Relaxed structures from a DFT study of gaseous GaMe2(hfac); name: (hexafluoroacetylacetonato)dimethylgallium

They can include metastable forms and fragments. An ion may have rearranged or come apart. Learned potentials proposed many of the starting structures.

The neutral form of GaMe2(hfac) (7 C, 6 F, 1 Ga, 7 H and 2 O atoms, singlet), relaxed in ωB97X-D3(BJ):
23
pbc="F F F"
Ga -0.759 -1.477 0.028
C -1.183 -2.146 -1.755
H -0.815 -1.452 -2.526
H -2.272 -2.253 -1.884
H -0.724 -3.131 -1.932
C -1.041 -2.126 1.847
H -0.567 -3.108 1.999
H -0.617 -1.423 2.58
H -2.116 -2.234 2.061
F -0.624 3.847 0.057
C -1.419 2.766 0.05
F -2.209 2.838 -1.03
F -2.192 2.813 1.144
C -0.62 1.442 0.027
O -1.358 0.424 0.042
C 0.779 1.491 -0.014
C 1.546 0.32 -0.054
C 3.087 0.438 -0.124
F 3.507 1.711 -0.073
F 3.531 -0.1 -1.27
F 3.646 -0.225 0.898
O 1.141 -0.871 -0.05
H 1.278 2.456 -0.021

The cation of GaMe2(hfac) (7 C, 6 F, 1 Ga, 7 H and 2 O atoms, charge +1, doublet), relaxed in ωB97X-D3(BJ):
23
pbc="F F F"
Ga -0.223 1.32 0.587
C 1.626 2.173 -0.401
H 2.21 2.418 0.495
H 1.908 1.274 -0.963
H 1.179 3.004 -0.958
C -0.961 2.791 1.603
H -0.225 3.135 2.342
H -1.232 3.612 0.925
H -1.86 2.417 2.116
F 2.537 -2.159 1.534
C 1.241 -2.487 1.532
F 0.794 -2.523 2.785
F 1.095 -3.688 0.976
C 0.466 -1.404 0.741
O 0.523 -0.251 1.292
C -0.185 -1.726 -0.451
C -0.874 -0.763 -1.189
C -1.567 -1.143 -2.521
F -0.952 -0.494 -3.514
F -2.845 -0.772 -2.476
F -1.496 -2.454 -2.746
O -0.999 0.476 -0.899
H -0.158 -2.753 -0.81

The anion of GaMe2(hfac) (7 C, 6 F, 1 Ga, 7 H and 2 O atoms, charge -1, doublet), relaxed in ωB97X-D3(BJ):
23
pbc="F F F"
Ga -0.693 -1.341 0.026
C -1.19 -2.204 -1.691
H -0.859 -1.581 -2.538
H -2.283 -2.336 -1.771
H -0.72 -3.197 -1.792
C -1.089 -2.173 1.784
H -0.608 -3.161 1.882
H -0.719 -1.53 2.599
H -2.175 -2.308 1.924
F -0.59 3.89 0.052
C -1.383 2.789 0.06
F -2.23 2.926 -0.997
F -2.171 2.897 1.165
C -0.614 1.496 0.023
O -1.404 0.436 0.039
C 0.784 1.503 -0.024
C 1.582 0.354 -0.055
C 3.08 0.471 -0.131
F 3.524 1.753 -0.111
F 3.594 -0.088 -1.263
F 3.708 -0.163 0.896
O 1.169 -0.902 -0.04
H 1.286 2.469 -0.038
